Relaxed surfaces of MgSc2Se4 (Fd-3m)

Miller indices refer to the conventional cell with roughly a = 11.2 Å. A slab's termination, or an adsorbate's site, needn't be the most stable one. Unless it was free, the lattice is the bulk crystal's, which may come from another functional.

A (100) slab (8 Mg, 16 Sc and 32 Se atoms), relaxed in r2SCAN with the first 26 atoms held:
56
Lattice="7.9027 0 0 0 15.8054 0 0 0 26.0761" pbc="T T F"
Sc 0 0 11.641
Se 1.856 1.976 11.557
Se 6.046 1.976 11.557
Sc 0 3.951 11.641
Sc 0 7.903 11.641
Se 1.856 9.878 11.557
Se 6.046 9.878 11.557
Sc 0 11.854 11.641
Se 1.856 5.927 11.725
Se 6.046 5.927 11.725
Se 1.856 13.83 11.725
Se 6.046 13.83 11.725
Mg 3.951 1.976 13.038
Mg 3.951 9.878 13.038
Se 0 4.071 14.351
Sc 1.976 5.927 14.435
Sc 5.927 5.927 14.435
Se 0 7.784 14.351
Se 0 11.973 14.351
Sc 1.976 13.83 14.435
Sc 5.927 13.83 14.435
Se 0 15.686 14.351
Se 3.951 4.071 14.519
Se 3.951 7.784 14.519
Se 3.951 11.973 14.519
Se 3.951 15.686 14.519
Se 3.704 0.001 8.577
Se 3.912 3.703 8.636
Se 3.915 8.137 8.64
Se 3.713 11.831 8.569
Mg 1.559 13.833 8.831
Se 7.851 0.058 8.89
Se 7.802 3.698 8.913
Se 7.802 8.146 8.924
Se 7.86 11.79 8.898
Sc 1.927 2.006 8.996
Sc 5.822 1.958 9.003
Sc 1.929 9.836 8.998
Sc 5.815 9.891 9.004
Mg 3.956 5.921 10.031
Mg 4.214 13.816 10.085
Mg 0.003 1.993 16.007
Mg 7.902 7.991 16.934
Mg 7.899 11.752 16.945
Sc 3.954 0.062 17.083
Sc 3.953 3.905 17.08
Sc 3.95 7.984 17.065
Sc 3.949 11.766 17.068
Se 2.085 6.061 17.198
Se 5.816 6.061 17.201
Se 2.079 13.701 17.175
Se 5.816 13.698 17.186
Se 2.18 1.976 17.431
Se 5.726 1.977 17.428
Se 1.994 9.884 17.493
Se 5.905 9.884 17.491

A (111) slab (8 Mg, 16 Sc and 32 Se atoms), relaxed in r2SCAN:
56
Lattice="7.9027 0 0 0 13.6879 0 0 0 27.8051" pbc="T T F"
Sc 5.927 3.359 8.062
Se 1.976 8.076 8.913
Se 0.132 11.388 8.966
Se 3.819 11.388 8.966
Se 5.927 1.147 9.144
Se 3.983 4.485 9.065
Se 7.871 4.485 9.065
Se 5.927 7.946 9.123
Se 1.976 1.184 9.241
Mg 5.927 12.226 9.937
Mg 1.976 5.926 10.116
Sc 0.06 9.168 10.355
Sc 3.891 9.168 10.355
Sc 1.976 12.469 10.474
Sc 5.927 5.846 10.625
Sc 0.091 2.179 10.748
Sc 3.86 2.179 10.748
Se 5.927 3.447 12.011
Se 1.976 10.23 11.977
Se 5.927 10.205 12.129
Se 3.982 6.89 12.152
Se 7.872 6.89 12.152
Se 0.101 0.015 12.312
Se 3.85 0.015 12.312
Se 1.976 3.337 12.296
Mg 1.976 5.729 13.339
Mg 5.927 12.508 13.35
Sc 5.927 8.107 13.793
Sc 1.976 1.018 14.012
Mg 5.927 3.396 14.466
Mg 1.976 10.305 14.455
Se 5.927 5.789 15.509
Se 4.052 9.11 15.493
Se 7.802 9.11 15.493
Se 0.03 2.236 15.653
Se 3.921 2.236 15.653
Se 1.976 12.609 15.676
Se 1.976 5.678 15.794
Se 5.927 12.583 15.828
Sc 4.043 6.946 17.057
Sc 7.811 6.946 17.057
Sc 1.976 3.28 17.18
Sc 5.927 10.344 17.331
Sc 4.012 13.646 17.45
Sc 7.842 13.646 17.45
Mg 5.927 3.199 17.689
Mg 1.976 10.587 17.868
Se 5.927 7.942 18.564
Se 1.976 1.18 18.682
Se 0.031 4.64 18.74
Se 3.92 4.64 18.74
Se 1.976 7.978 18.661
Se 4.084 11.425 18.839
Se 7.77 11.425 18.839
Se 5.927 1.049 18.892
Sc 1.976 5.766 19.743

A (100) slab (4 Mg, 8 Sc and 16 Se atoms), relaxed in r2SCAN with the first 14 atoms held:
28
Lattice="7.9027 0 0 0 7.9027 0 0 0 24.7634" pbc="T T F"
Se 0.119 0 10.244
Se 3.832 0 10.244
Sc 1.976 1.976 10.328
Sc 1.976 5.927 10.328
Se 0.119 3.951 10.413
Se 3.832 3.951 10.413
Mg 5.927 0 11.725
Se 1.976 2.095 13.038
Se 1.976 5.808 13.038
Sc 0 3.951 13.122
Sc 3.951 3.951 13.122
Se 5.927 2.095 13.207
Se 5.927 5.808 13.207
Mg 1.976 0 14.519
Se 5.927 1.767 7.325
Se 5.927 6.136 7.325
Sc 3.968 0 7.665
Sc 7.886 0 7.665
Se 1.976 1.843 7.718
Se 1.976 6.06 7.718
Mg 5.927 3.951 8.596
Mg 1.976 3.951 15.473
Sc 5.927 1.785 15.732
Sc 5.927 6.118 15.732
Se 4.053 0 16.113
Se 7.801 0 16.113
Se 4.289 3.951 16.053
Se 7.565 3.951 16.053

A (310) slab (12 Mg, 24 Sc and 48 Se atoms), relaxed in r2SCAN with the first 32 atoms held:
84
Lattice="11.1761 0 0 0 17.671 0 0 0 24.7789" pbc="T T F"
Se 2.878 3.428 10.261
Se 2.71 12.263 10.261
Se 5.672 6.132 10.984
Se 11.092 14.967 10.984
Mg 9.779 1.767 11.091
Sc 8.382 6.185 11.091
Mg 6.985 10.603 11.091
Sc 8.382 15.02 11.091
Se 11.092 6.238 11.197
Se 5.672 15.074 11.197
Se 2.878 0.107 11.921
Se 2.71 8.942 11.921
Sc 5.588 0 11.974
Se 8.466 8.729 12.028
Sc 0 8.835 11.974
Se 8.298 17.564 12.028
Se 5.504 2.597 12.751
Se 0.084 11.433 12.751
Sc 2.794 2.651 12.858
Mg 4.191 7.068 12.858
Sc 2.794 11.486 12.858
Mg 1.397 15.904 12.858
Se 0.084 2.704 12.965
Se 5.504 11.539 12.965
Sc 0 5.301 13.741
Se 8.466 5.408 13.688
Sc 5.588 14.137 13.741
Se 8.298 14.243 13.688
Se 2.71 5.195 13.795
Se 2.878 14.03 13.795
Se 11.092 7.899 14.518
Se 5.672 16.734 14.518
Se 10.928 5.181 7.281
Se 5.836 14.016 7.281
Se 5.809 4.632 7.59
Se 10.955 13.467 7.59
Sc 8.398 4.863 7.85
Sc 8.366 13.698 7.85
Se 2.813 7.257 8.303
Se 2.775 16.093 8.303
Mg 10.74 7.434 8.507
Mg 6.024 16.27 8.507
Sc 5.434 7.103 8.633
Se 8.163 7.303 8.57
Sc 0.154 15.939 8.633
Se 8.602 16.139 8.57
Se 0.122 0.888 9.1
Se 5.466 9.723 9.1
Mg 1.463 5.201 9.192
Mg 4.126 14.036 9.192
Se 5.427 0.939 9.315
Se 0.161 9.775 9.315
Sc 2.693 0.785 9.461
Sc 2.895 9.62 9.461
Sc 5.583 3.531 10.112
Se 8.317 3.656 10.115
Sc 0.005 12.367 10.112
Se 8.447 12.492 10.115
Mg 7.075 3.451 14.723
Se 5.593 8.072 14.704
Mg 9.69 12.287 14.723
Se 11.172 16.908 14.704
Sc 8.324 7.945 14.915
Sc 8.44 16.78 14.915
Sc 11.06 1.941 15.399
Sc 5.704 10.776 15.399
Se 2.618 1.81 15.502
Se 2.97 10.646 15.502
Se 8.531 1.629 15.694
Se 8.233 10.465 15.694
Mg 1.964 8.348 15.962
Mg 3.624 17.183 15.962
Se 0.114 4.391 16.268
Sc 2.761 4.442 16.279
Se 5.474 13.227 16.268
Sc 2.827 13.278 16.279
Se 5.359 4.051 16.521
Se 0.229 12.886 16.521
Sc 5.616 6.551 16.842
Sc 11.148 15.386 16.842
Se 8.021 7.014 17.259
Se 8.743 15.849 17.259
Se 3.053 6.764 17.56
Se 2.535 15.6 17.56

A (311) slab (8 Mg, 16 Sc and 32 Se atoms), relaxed in r2SCAN with the first 22 atoms held:
56
Lattice="7.9027 0 0 -3.9514 13.1052 0 0 0 28.3789" pbc="T T F"
Sc 1.976 2.978 11.738
Sc 0 9.531 11.738
Sc 3.951 9.531 11.738
Mg 5.927 0.596 12.16
Se -1.976 11.246 12.454
Se 1.976 11.174 12.606
Se 0.119 4.73 12.657
Se 3.832 4.73 12.657
Sc 1.976 6.553 13.423
Se 1.976 1.931 14.24
Se 0.119 8.376 14.189
Se 3.832 8.376 14.189
Se 5.927 1.859 14.393
Mg -1.976 12.509 14.687
Sc 0 3.574 15.108
Sc 3.951 3.574 15.108
Sc 1.976 10.127 15.108
Mg -1.976 7.744 15.529
Se 1.976 5.289 15.823
Se 5.927 5.217 15.976
Se 0.119 11.878 16.027
Se 3.832 11.878 16.027
Se 4.272 7.386 7.174
Se 5.914 0.94 7.281
Se 1.944 0.759 7.674
Sc -0.074 2.304 8.545
Sc 3.977 2.278 8.537
Mg 1.822 11.88 8.458
Sc -2.303 8.901 8.558
Se 5.882 4.093 8.966
Mg 3.057 6.381 9.088
Se -0.217 10.545 9.113
Se 1.986 4.043 9.174
Se 3.952 10.758 9.274
Sc -1.984 12.507 9.945
Se 3.824 1.126 10.859
Se 0.128 1.172 10.868
Se -2.018 7.804 10.879
Se 1.977 7.81 10.965
Mg 5.96 5.172 11.253
Sc 5.866 0.536 16.916
Se -0.147 2.4 17.544
Se 4.074 2.475 17.614
Se 2.063 9.046 17.585
Se -1.982 9.061 17.687
Mg 2.222 6.517 18.217
Mg 1.966 1.267 18.354
Sc 5.976 4.307 18.41
Sc 3.945 10.873 18.39
Sc 0.028 10.655 18.729
Se 2.011 12.418 19.228
Se 0.128 5.569 19.376
Se -2.025 12.226 19.535
Se 4.331 5.926 19.601
Sc -1.458 7.543 19.743
Se -0.114 9.283 20.878
